Relaxed structures from a DFT study of a regular Zn-O bond near the interface of amorphous Al2O3 on amorphous InGaZn4O7

They can include metastable forms and reference structures, such as a clean host or a free molecule. Learned potentials proposed many of the starting structures, and made any amorphous part.

A reaction's end (Al52Ga11H2In11O156Zn44), relaxed in r2SCAN:
276
Lattice="11 0 0 0 11 0 0 0 25.5228" pbc="T T T"
O 2.168 0.324 0.023
Al 3.611 1.353 0.067
Zn 3.563 4.399 0.055
Zn 0.542 1.328 0.21
O 5.515 3.9 0.18
O 8.551 7.757 0.176
Al 10.675 4.581 0.358
Zn 2.243 6.973 0.391
Zn 10.508 7.911 0.441
Zn 5.082 8.642 0.383
Ga 6.635 0.506 0.518
O 6.99 9.734 0.588
In 7.552 5.817 0.666
O 3.204 8.849 0.803
Zn 8.612 2.305 1.438
O 6.004 7.2 1.435
O 2.986 5.603 1.452
O 3.951 1.875 1.722
O 10.418 1.557 1.845
O 6.867 1.366 2.129
O 7.756 3.987 2.074
O 10.847 4.473 2.15
O 0.87 7.607 2.099
In 7.742 8.453 2.124
In 5.697 3.198 2.282
Zn 4.458 6.521 2.391
Zn 1.347 5.703 2.59
O 8.695 6.604 2.574
Zn 2.364 8.897 2.64
Zn 10.72 10.894 2.802
O 9.538 9.364 2.955
Ga 3.047 0.951 3.068
O 1.671 10.676 3.058
Zn 0.332 2.776 3.172
O 4.867 4.88 3.334
Zn 10.477 7.68 3.533
In 8.942 4.821 3.645
O 3.795 7.907 3.634
O 6.95 9.581 3.66
O 2.156 2.43 3.818
O 4.403 10.979 3.831
Zn 6.309 0.62 3.856
O 5.486 2.514 4.389
O 1.95 5.462 4.453
Zn 5.267 8.948 4.454
Ga 8.649 10.015 4.604
O 10.197 3.362 4.713
In 3.427 3.842 4.676
O 10.286 0.162 4.796
Zn 5.734 5.756 4.842
O 0.919 8.367 4.858
O 9.956 6.3 5.05
Zn 2.604 7.298 5.085
Zn 1.024 10.315 5.21
O 7.563 5.019 5.28
O 7.674 0.441 5.355
O 6.349 7.383 5.587
Zn 4.308 0.521 5.708
In 0.378 4.82 5.752
O 8.92 8.637 5.798
Zn 9.442 1.581 5.904
Ga 8.126 6.863 5.923
O 4.65 4.661 6.106
O 2.45 0.236 6.176
In 6.459 3.244 6.176
O 5.079 9.759 6.215
O 1.846 3.582 6.649
In 10.749 7.941 6.611
O 3.267 7.731 6.838
Zn 6.665 10.79 6.912
O 5.424 1.459 7.035
Zn 1.538 1.652 7.006
O 8.219 2.479 7.135
Zn 5.357 8.158 7.266
O 0.59 6.154 7.438
Zn 2.823 9.601 7.407
O 0.773 9.5 7.462
O 10.725 1.491 7.581
O 8.756 6.893 7.741
Zn 4.703 5.126 7.986
O 6.27 4.04 8.212
Zn 2.364 6.793 8.23
O 6.774 9.614 8.438
Zn 9.725 2.871 8.531
Ga 2.008 3.84 8.506
Zn 4.263 1.177 8.561
O 5.598 6.767 8.56
Zn 0.056 10.853 8.627
Zn 7.013 2.332 8.762
O 2.592 2.117 8.854
Zn 7.312 5.62 8.857
Zn 10.273 5.713 8.939
O 3.858 10.299 8.913
O 3.133 5.131 9.127
In 8.352 8.495 9.178
O 8.821 4.471 9.339
O 0.436 3.976 9.425
O 9.52 10.144 9.691
O 5.706 1.41 9.918
O 2.356 7.737 9.851
O 8.583 2.037 10.06
Zn 5.701 10.232 10.068
O 1.165 10.984 10.248
O 10.443 7.109 10.267
O 7.532 7.041 10.422
Zn 5.527 7.274 10.432
In 2.844 9.608 10.678
Ga 8.578 0.383 10.84
In 2.171 1.713 10.929
Ga 8.435 3.666 11.086
Ga 1.089 7.264 11.067
Zn 3.494 5.138 11.228
O 4.772 8.853 11.244
O 6.622 3.939 11.336
O 7.173 10.398 11.348
Ga 5.428 2.514 11.353
Zn 0.471 4.396 11.363
Zn 10.758 9.925 11.351
O 3.716 3.205 11.472
Zn 8.977 6.851 11.729
O 3.491 0.322 11.77
O 9.657 4.858 11.854
O 1.739 5.775 12.032
O 4.937 6.174 11.999
O 1.17 8.822 12.046
O 9.836 0.431 12.183
O 0.77 2.644 12.206
O 9.32 8.626 12.517
Zn 6.466 5.316 12.79
O 8.448 2.608 12.861
Zn 4.679 7.925 13.034
Zn 7.683 9.549 12.997
O 5.67 1.642 13.075
Ga 10.189 1.992 13.129
Al 4.213 0.519 13.335
H 0.793 0.347 13.591
O 8.058 6.156 13.607
Zn 10.814 8.455 13.643
Zn 9.709 5.138 13.804
O 2.972 7.627 13.934
Ga 7.119 2.399 14.111
Zn 1.634 2.786 14.095
Zn 4.344 3.289 14.073
Al 2.015 6.128 14.051
O 0.168 6.52 14.148
O 6.421 8.303 14.086
O 3.232 1.672 14.182
O 2.743 4.459 14.217
O 4.345 9.955 14.209
O 0.395 0.916 14.267
O 6.196 4.06 14.346
O 10.509 3.47 14.429
O 7.244 10.665 14.588
Al 7.629 7.267 14.944
O 0.904 9.197 14.955
Al 2.755 9.058 15.05
Al 5.834 9.759 15.222
H 2.873 0.544 15.4
O 2.414 10.754 15.74
O 7.837 1.9 15.752
O 9.142 7.766 15.789
Al 0.548 10.824 15.757
Al 8.178 0.184 15.971
O 4.33 5.685 16.003
O 1.752 5.998 15.957
Al 0.109 6.761 15.992
O 9.729 10.382 15.96
O 4.548 3.226 16.148
Al 10.754 3.75 16.148
Al 5.888 4.787 16.066
O 1.49 3.213 16.233
Al 2.938 4.455 16.151
O 6.806 6.386 16.197
O 5.316 0.165 16.537
O 10.072 5.39 16.506
O 3.162 8.306 16.634
O 6.431 8.922 16.687
O 7.353 4.154 17.016
Al 9.723 8.938 16.984
Al 4.796 1.774 17.12
O 0.473 0.737 17.221
O 0.272 8.093 17.231
O 9.774 2.949 17.289
Al 3.52 6.529 17.401
Al 7.921 2.51 17.539
Al 1.538 2.004 17.586
Al 8.57 5.319 17.556
O 7.727 0.083 17.718
Al 6.433 7.458 17.774
O 3.214 1.515 17.927
O 3.039 4.748 17.923
Al 1.896 8.576 17.884
Al 6.083 10.258 17.955
O 6.121 2.33 18.21
O 5.045 6.541 18.421
O 7.802 6.602 18.532
O 2.46 7.17 18.696
O 9.428 9.441 18.676
O 2.129 10.044 18.797
O 1.063 3.01 18.943
O 8.745 1.931 19.136
Al 10.162 3.089 19.135
O 9.185 4.611 19.137
O 5.965 8.826 19.059
Al 8.94 0.166 19.236
Al 3.288 0.306 19.223
O 5.053 0.126 19.3
Al 2.49 4.223 19.486
Al 5.72 3.114 19.721
O 3.92 3.128 20.094
O 6.448 4.704 20.062
O 1.123 5.316 20.114
Al 5.181 5.943 20.078
Al 9.978 8.516 20.062
Al 8.166 5.647 20.16
O 0.71 8.41 20.172
O 10.652 0.263 20.282
Al 2.012 6.968 20.379
Al 1.146 10.149 20.425
O 9.295 7.021 20.478
Al 5.035 8.656 20.568
O 7.739 10.819 20.556
O 3.569 5.587 20.66
O 2.437 0.401 20.779
Al 6.081 0.354 20.827
O 10.515 3.03 20.972
O 3.305 8.356 21.001
O 5.877 2.071 21.14
O 5.851 7.17 21.189
Al 0.563 4.355 21.445
Al 10.727 1.429 21.692
O 9.51 9.201 21.657
O 5.295 10.002 21.658
Al 4.225 2.643 21.841
O 8.368 5.555 22.04
O 2.187 3.756 22.065
O 1.835 6.654 22.175
Al 9.02 7.306 22.205
Al 8.383 10.493 22.232
O 0.937 10.077 22.37
O 9.219 1.131 22.543
Al 3.284 5.341 22.528
Al 2.341 0.316 22.578
O 3.943 1.155 22.769
O 4.706 4.084 22.823
Al 2.974 8.082 22.775
O 1.061 1.615 22.949
O 6.827 0.328 23.026
O 10.786 4.816 22.986
O 7.622 7.946 23.016
Al 5.968 7.225 23.089
O 4.209 6.834 23.178
O 10.43 7.501 23.291
O 7.544 3.381 23.408
Al 8.95 4.582 23.35
Al 10.601 9.322 23.382
Al 5.065 10.585 23.388
O 3.248 9.858 23.506
Al 7.889 1.662 23.571
Al 0.813 6.362 23.68
Al 1.642 3.262 23.793
O 8.951 9.954 23.908
Al 6.032 4.219 24.006
O 2.275 5.093 24.11
O 5.742 8.877 24.099
O 6.528 5.883 24.214
O 1.936 7.874 24.255
Al 7.688 8.898 24.563
O 3.019 2.739 24.777
Al 2.113 9.579 25.033
O 5.038 0.425 25.096
O 0.389 3.159 25.123
O 9.066 4.733 25.137
O 0.287 9.551 25.099
O 8.014 1.482 25.297
O 0.334 6.151 25.446

A reaction's end (Al52Ga11H2In11O156Zn44), relaxed in r2SCAN:
276
Lattice="11 0 0 0 11 0 0 0 25.5228" pbc="T T T"
O 2.168 0.317 -0.002
Al 3.613 1.347 0.054
Zn 3.552 4.383 0.057
Zn 0.546 1.322 0.221
O 5.507 3.885 0.178
O 8.553 7.745 0.181
Al 10.673 4.57 0.359
Zn 2.236 6.966 0.395
Zn 5.081 8.634 0.397
Ga 6.639 0.497 0.519
Zn 10.508 7.895 0.45
O 6.997 9.726 0.592
In 7.556 5.81 0.674
O 3.2 8.838 0.802
Zn 8.613 2.307 1.431
O 6.01 7.193 1.442
O 2.983 5.592 1.45
O 3.945 1.879 1.706
O 10.416 1.558 1.846
O 6.872 1.369 2.122
O 7.756 3.989 2.072
O 10.843 4.467 2.149
O 0.868 7.596 2.09
In 7.746 8.45 2.133
In 5.693 3.196 2.282
Zn 4.456 6.513 2.389
Zn 1.345 5.692 2.593
O 8.71 6.606 2.579
Zn 2.352 8.895 2.645
Zn 10.717 10.895 2.809
O 9.538 9.365 2.966
O 1.667 10.681 3.032
Ga 3.044 0.951 3.052
Zn 0.334 2.774 3.179
O 4.871 4.88 3.335
Zn 10.477 7.676 3.529
In 8.952 4.817 3.648
O 3.793 7.903 3.624
O 6.953 9.582 3.666
Zn 6.325 0.617 3.846
O 2.164 2.436 3.805
O 4.413 10.975 3.79
O 5.486 2.509 4.381
Zn 5.252 8.964 4.436
O 1.944 5.456 4.455
Ga 8.649 10.018 4.619
O 10.21 3.369 4.718
In 3.428 3.845 4.678
O 10.281 0.169 4.801
Zn 5.738 5.767 4.845
O 0.934 8.371 4.829
O 9.961 6.303 5.059
Zn 2.61 7.282 5.078
Zn 1.016 10.321 5.225
O 7.566 5.023 5.27
O 7.668 0.444 5.365
O 6.367 7.396 5.581
Zn 4.324 0.585 5.65
In 0.383 4.821 5.776
O 8.935 8.644 5.815
Zn 9.456 1.58 5.927
Ga 8.141 6.863 5.922
O 2.467 0.281 6.113
O 4.652 4.669 6.098
In 6.474 3.249 6.172
O 5.029 9.772 6.194
In 10.776 7.952 6.595
O 1.856 3.589 6.671
O 3.285 7.703 6.826
Zn 6.625 10.822 6.913
O 5.411 1.488 6.996
Zn 1.563 1.654 7.019
O 8.253 2.513 7.135
Zn 5.394 8.177 7.254
Zn 2.928 9.623 7.269
O 0.588 6.176 7.448
O 0.834 9.52 7.399
O 10.751 1.48 7.6
O 8.752 6.889 7.746
Zn 4.702 5.143 7.977
O 6.284 4.077 8.183
Zn 2.365 6.807 8.233
O 6.759 9.621 8.414
Ga 2.019 3.826 8.537
O 5.613 6.779 8.546
Zn 4.301 1.232 8.564
Zn 9.779 2.885 8.557
Zn 0.116 10.828 8.614
Zn 7.092 2.429 8.793
Zn 7.33 5.639 8.843
O 3.929 10.316 8.805
O 2.591 2.101 8.887
Zn 10.26 5.736 8.963
O 3.138 5.138 9.13
In 8.339 8.517 9.144
O 0.426 4.01 9.412
O 8.808 4.475 9.365
O 9.56 10.129 9.661
O 5.814 1.419 9.845
O 2.365 7.742 9.869
O 8.659 2.047 10.077
Zn 5.733 10.304 10.091
O 1.239 10.901 10.241
O 10.467 7.137 10.293
O 7.551 7.08 10.424
Zn 5.549 7.277 10.407
In 2.95 9.639 10.522
Ga 8.62 0.382 10.816
In 2.199 1.647 10.998
Ga 8.426 3.654 11.127
Ga 1.117 7.247 11.089
Zn 3.508 5.086 11.222
O 4.777 8.845 11.238
Zn 10.74 9.864 11.335
O 7.238 10.357 11.323
Ga 5.377 2.322 11.399
O 6.6 3.814 11.367
Zn 0.431 4.378 11.371
O 3.928 0.463 11.525
O 3.717 3.184 11.48
Zn 8.983 6.908 11.744
O 9.626 4.902 11.861
O 4.96 6.141 11.949
O 1.727 5.751 12.058
O 1.138 8.772 12.118
O 9.866 0.392 12.156
O 0.759 2.644 12.168
O 9.359 8.634 12.64
H 1.695 10.052 12.722
Zn 6.472 5.247 12.753
O 8.488 2.588 12.901
Zn 4.715 7.837 12.981
Zn 7.698 9.569 13.016
O 2.007 10.972 12.96
Ga 10.22 1.945 13.129
O 5.635 1.621 13.172
Al 3.894 0.462 13.322
H 1.299 0.39 13.56
O 8.009 6.202 13.602
Zn 9.662 5.215 13.809
Zn 10.89 8.518 13.768
O 2.99 7.538 13.885
Zn 4.37 3.253 14.031
Al 2.008 6.067 14.025
Ga 7.107 2.382 14.105
Zn 1.589 2.786 14.137
O 6.322 8.312 14.095
O 3.204 1.743 14.242
O 2.767 4.455 14.236
O 0.207 6.612 14.243
O 4.174 9.972 14.342
O 0.291 1.125 14.383
O 10.55 3.648 14.408
O 6.221 4.071 14.351
O 7.203 10.617 14.612
Al 7.564 7.298 14.947
Al 2.824 8.893 14.988
O 1.143 9.513 14.974
Al 5.752 9.773 15.241
Al 0.32 10.955 15.65
O 7.793 1.874 15.778
O 9.044 7.835 15.799
Al 8.081 0.162 16.004
O 4.364 5.706 16.024
O 1.831 6.007 16.001
O 9.674 10.412 16.014
Al 10.758 3.76 16.134
Al 2.994 4.433 16.145
Al 5.904 4.77 16.057
Al 0.193 6.685 16.075
O 4.59 3.254 16.16
O 6.853 6.363 16.242
O 1.498 3.258 16.259
O 5.309 0.159 16.553
O 10.084 5.4 16.574
O 3.165 8.395 16.63
O 6.321 8.892 16.695
O 7.383 4.141 16.998
Al 9.696 8.927 16.996
O 0.865 0.56 17.115
Al 4.828 1.785 17.099
O 0.287 8.132 17.142
O 9.847 2.847 17.256
Al 3.507 6.49 17.42
Al 1.615 2.015 17.546
Al 7.947 2.521 17.533
Al 8.519 5.374 17.533
O 7.699 0 17.75
Al 6.409 7.456 17.801
O 3.276 1.529 17.939
O 3.068 4.718 17.937
Al 1.892 8.621 17.873
Al 6.044 10.234 17.981
O 6.15 2.319 18.211
O 5.022 6.546 18.449
O 7.781 6.612 18.577
O 2.421 7.174 18.657
O 9.448 9.417 18.689
O 2.194 10.03 18.845
O 1.084 2.95 18.938
O 8.765 1.894 19.106
Al 10.181 3.067 19.112
O 9.162 4.575 19.089
O 5.971 8.813 19.089
O 5.063 0.117 19.335
Al 8.913 0.13 19.252
Al 3.307 0.337 19.254
Al 2.503 4.189 19.497
Al 5.731 3.087 19.724
O 3.932 3.098 20.111
O 6.449 4.681 20.06
O 1.124 5.292 20.089
Al 5.185 5.92 20.093
Al 9.991 8.492 20.078
Al 8.18 5.616 20.159
O 0.72 8.405 20.154
O 10.658 0.246 20.274
Al 2.015 6.951 20.36
Al 1.164 10.141 20.435
O 9.34 6.977 20.485
Al 5.03 8.633 20.583
O 7.738 10.796 20.575
O 3.562 5.569 20.653
O 2.432 0.417 20.799
Al 6.085 0.332 20.863
O 10.512 3.023 20.952
O 3.3 8.33 20.997
O 5.895 2.056 21.153
O 5.847 7.147 21.203
Al 0.556 4.351 21.436
Al 10.727 1.422 21.68
O 9.509 9.177 21.659
O 5.29 9.974 21.677
Al 4.248 2.622 21.854
O 8.358 5.537 22.037
O 2.175 3.752 22.057
O 1.824 6.636 22.162
Al 9.02 7.285 22.207
Al 8.39 10.473 22.243
O 0.941 10.058 22.373
O 9.22 1.119 22.536
Al 3.276 5.325 22.526
Al 2.339 0.31 22.594
O 3.952 1.138 22.78
O 4.706 4.074 22.823
Al 2.966 8.063 22.772
O 1.053 1.607 22.945
O 6.827 0.31 23.023
O 10.776 4.801 22.979
O 7.623 7.931 23.019
Al 5.965 7.21 23.098
O 4.202 6.818 23.178
O 10.427 7.484 23.294
O 7.539 3.369 23.409
Al 8.943 4.569 23.353
Al 10.607 9.302 23.391
Al 5.062 10.558 23.402
O 3.248 9.839 23.506
Al 7.889 1.65 23.566
Al 0.811 6.347 23.679
Al 1.633 3.253 23.785
O 8.956 9.938 23.911
Al 6.028 4.209 24.011
O 2.267 5.08 24.104
O 5.744 8.857 24.111
O 6.529 5.871 24.221
O 1.931 7.857 24.25
Al 7.69 8.882 24.569
O 3.017 2.73 24.76
Al 2.113 9.564 25.032
O 5.04 0.407 25.1
O 0.388 3.149 25.122
O 9.064 4.721 25.137
O 0.289 9.534 25.104
O 8.018 1.47 25.291
O 0.331 6.136 25.444

A reaction's end (Al52Ga11H2In11O156Zn44), relaxed in r2SCAN:
276
Lattice="11 0 0 0 11 0 0 0 25.5228" pbc="T T T"
O 2.162 0.321 0.029
Al 3.602 1.355 0.067
Zn 3.557 4.396 0.05
Zn 0.536 1.325 0.22
O 5.503 3.88 0.177
O 8.55 7.763 0.186
Al 10.673 4.579 0.358
Zn 2.246 6.971 0.379
Zn 10.508 7.906 0.434
Zn 5.077 8.644 0.394
Ga 6.632 0.51 0.519
O 6.988 9.739 0.598
In 7.553 5.823 0.665
O 3.195 8.844 0.799
Zn 8.61 2.312 1.439
O 2.987 5.604 1.447
O 6.005 7.203 1.441
O 3.946 1.878 1.722
O 10.413 1.561 1.854
O 6.862 1.377 2.129
O 7.749 3.993 2.073
O 10.845 4.477 2.148
O 0.863 7.61 2.087
In 7.739 8.458 2.134
In 5.686 3.202 2.283
Zn 4.454 6.524 2.391
Zn 1.345 5.709 2.582
O 8.698 6.611 2.574
Zn 2.351 8.9 2.64
Zn 10.723 10.901 2.819
O 9.533 9.374 2.967
Ga 3.045 0.956 3.068
O 1.672 10.682 3.059
Zn 0.332 2.784 3.175
O 4.866 4.885 3.337
Zn 10.476 7.686 3.523
In 8.94 4.828 3.644
O 3.793 7.914 3.63
O 6.946 9.583 3.672
Zn 6.316 0.618 3.849
O 2.156 2.439 3.816
O 4.408 10.982 3.823
O 5.464 2.511 4.403
O 1.945 5.478 4.446
Zn 5.245 8.977 4.456
Ga 8.651 10.021 4.614
O 10.199 3.38 4.713
In 3.418 3.857 4.682
O 10.289 0.17 4.808
Zn 5.73 5.779 4.84
O 0.928 8.381 4.835
O 9.949 6.318 5.051
Zn 2.607 7.307 5.086
Zn 1.036 10.329 5.238
O 7.557 5.034 5.273
O 7.67 0.448 5.356
O 6.355 7.402 5.59
Zn 4.331 0.581 5.689
In 0.375 4.843 5.752
O 8.921 8.654 5.822
Zn 9.441 1.595 5.903
Ga 8.13 6.872 5.928
O 4.646 4.686 6.103
O 2.478 0.279 6.169
In 6.458 3.269 6.172
O 5.044 9.783 6.225
O 1.853 3.604 6.631
In 10.765 7.969 6.593
O 3.285 7.739 6.835
Zn 6.656 10.801 6.908
Zn 1.533 1.675 6.993
O 5.438 1.477 7.056
O 8.216 2.504 7.118
Zn 5.382 8.166 7.259
O 0.593 6.192 7.427
O 0.815 9.534 7.408
Zn 2.892 9.632 7.385
O 10.724 1.511 7.575
O 8.743 6.889 7.747
Zn 4.692 5.143 7.986
O 6.253 4.051 8.208
Zn 2.365 6.823 8.228
O 6.772 9.602 8.415
Zn 9.704 2.893 8.517
Ga 1.998 3.861 8.491
Zn 4.25 1.203 8.566
O 5.603 6.777 8.566
Zn 0.081 10.861 8.596
Zn 6.981 2.343 8.756
O 2.579 2.14 8.851
Zn 7.296 5.631 8.875
Zn 10.242 5.753 8.923
O 3.879 10.32 8.944
O 3.121 5.149 9.125
In 8.361 8.502 9.172
O 8.804 4.493 9.34
O 0.404 4.024 9.36
O 9.543 10.148 9.643
O 5.688 1.391 9.937
O 2.376 7.765 9.852
O 8.537 2.054 10.024
Zn 5.717 10.236 10.049
O 10.434 7.17 10.245
O 1.2 10.978 10.209
Zn 5.529 7.305 10.423
O 7.537 7.086 10.455
In 2.865 9.631 10.707
Ga 8.578 0.386 10.769
In 2.152 1.722 10.928
Ga 1.088 7.281 11.036
Ga 8.422 3.694 11.085
Zn 3.482 5.113 11.222
O 6.596 3.958 11.303
Zn 0.429 4.44 11.299
O 4.787 8.88 11.284
Zn 10.791 9.973 11.335
O 7.225 10.329 11.3
Ga 5.433 2.51 11.368
O 3.714 3.185 11.462
O 9.639 4.944 11.821
Zn 8.997 6.941 11.764
O 3.336 0.306 11.956
O 9.874 0.51 12.048
O 1.718 5.788 12.012
O 4.938 6.158 11.954
O 1.171 8.826 12.037
O 0.778 2.738 12.133
O 9.367 8.69 12.643
O 8.465 2.715 12.818
Zn 6.48 5.325 12.764
Zn 4.718 7.844 13.012
Zn 7.614 9.494 12.99
O 5.7 1.611 13.059
Ga 10.241 2.033 13.111
H 1.524 0.455 13.463
Al 4.204 0.546 13.451
O 8.049 6.181 13.612
Zn 10.981 8.511 13.662
H 9.379 0.221 13.824
Zn 9.692 5.139 13.772
O 2.979 7.543 13.861
O 0.834 0.906 13.964
Al 1.975 6.083 13.999
Ga 7.144 2.445 14.083
Zn 1.711 2.771 14.099
Zn 4.39 3.319 14.1
O 0.157 6.585 14.145
O 6.353 8.254 14.131
O 2.78 4.472 14.189
O 6.203 4.103 14.333
O 3.35 1.716 14.364
O 10.569 3.515 14.385
O 4.238 9.963 14.355
O 9.537 0.871 14.54
O 7.212 10.577 14.603
O 1.156 9.502 14.883
Al 7.616 7.246 14.983
Al 2.832 8.903 14.961
Al 5.81 9.74 15.302
Al 0.2 10.954 15.417
Al 8.272 0.258 15.846
O 7.504 1.887 15.797
O 1.741 6.002 15.905
O 9.15 7.642 15.854
O 4.348 5.742 16.017
Al 0.064 6.677 15.998
Al 10.731 3.672 16.126
Al 2.934 4.514 16.127
Al 5.884 4.76 16.1
O 9.705 10.211 16.117
O 1.503 3.277 16.202
O 4.592 3.297 16.196
O 6.864 6.331 16.264
O 10.058 5.294 16.512
O 5.282 0.098 16.58
O 3.167 8.388 16.606
O 6.472 8.885 16.725
O 0.809 0.677 16.81
Al 4.822 1.765 17.058
O 7.335 4.107 17.069
Al 9.694 8.804 17.079
O 9.768 2.754 17.215
O 0.295 8.048 17.169
Al 3.566 6.532 17.445
Al 1.622 1.996 17.454
Al 8.516 5.322 17.523
Al 7.847 2.421 17.558
O 7.76 0.14 17.685
Al 6.466 7.46 17.835
Al 1.877 8.608 17.839
O 3.261 1.508 17.9
O 3.032 4.781 17.909
Al 6.13 10.266 17.979
O 6.083 2.281 18.244
O 5.07 6.547 18.461
O 7.835 6.599 18.578
O 2.48 7.219 18.672
O 9.384 9.38 18.731
O 1.063 2.938 18.846
O 2.102 10.077 18.761
Al 10.16 3.041 19.086
O 9.21 4.579 19.078
O 6.015 8.826 19.09
Al 8.905 0.147 19.238
Al 3.297 0.311 19.21
O 8.728 1.925 19.173
O 5.048 0.084 19.334
Al 2.468 4.171 19.429
Al 5.697 3.105 19.728
O 3.892 3.131 20.084
O 6.458 4.684 20.068
O 1.154 5.28 20.082
Al 5.208 5.936 20.119
Al 9.991 8.486 20.105
O 10.645 0.25 20.247
Al 8.217 5.6 20.155
O 0.723 8.406 20.154
Al 2.05 6.954 20.36
Al 1.147 10.146 20.404
O 9.365 6.961 20.513
Al 5.047 8.663 20.579
O 7.715 10.814 20.563
O 3.583 5.61 20.672
O 2.436 0.393 20.769
Al 6.06 0.358 20.855
O 10.556 3.014 20.925
O 3.31 8.36 20.996
O 5.835 2.073 21.154
O 5.858 7.177 21.214
Al 0.581 4.344 21.43
Al 10.724 1.419 21.669
O 9.495 9.185 21.669
O 5.292 9.994 21.687
Al 4.178 2.654 21.846
O 8.357 5.526 22.044
O 2.203 3.739 22.067
O 1.825 6.646 22.158
Al 9.012 7.274 22.224
Al 8.371 10.489 22.233
O 0.922 10.076 22.355
O 9.216 1.129 22.526
Al 3.286 5.345 22.528
Al 2.329 0.311 22.57
O 3.922 1.157 22.776
O 4.701 4.088 22.824
Al 2.966 8.083 22.767
O 1.048 1.611 22.937
O 6.82 0.332 23.029
O 10.789 4.793 22.97
O 7.624 7.926 23.04
Al 5.961 7.225 23.107
O 4.199 6.84 23.188
O 10.424 7.491 23.301
O 7.543 3.371 23.416
Al 8.953 4.561 23.353
Al 10.591 9.316 23.379
Al 5.054 10.585 23.401
O 3.235 9.857 23.506
Al 7.893 1.655 23.573
Al 0.814 6.357 23.674
Al 1.627 3.257 23.79
O 8.942 9.958 23.908
Al 6.027 4.21 24.007
O 2.267 5.092 24.102
O 5.742 8.877 24.112
O 6.514 5.876 24.228
O 1.926 7.872 24.244
Al 7.684 8.899 24.573
O 3.002 2.738 24.78
Al 2.105 9.578 25.031
O 5.032 0.425 25.101
O 0.375 3.152 25.121
O 9.066 4.735 25.135
O 0.281 9.551 25.092
O 8.02 1.476 25.3
O 0.335 6.144 25.441
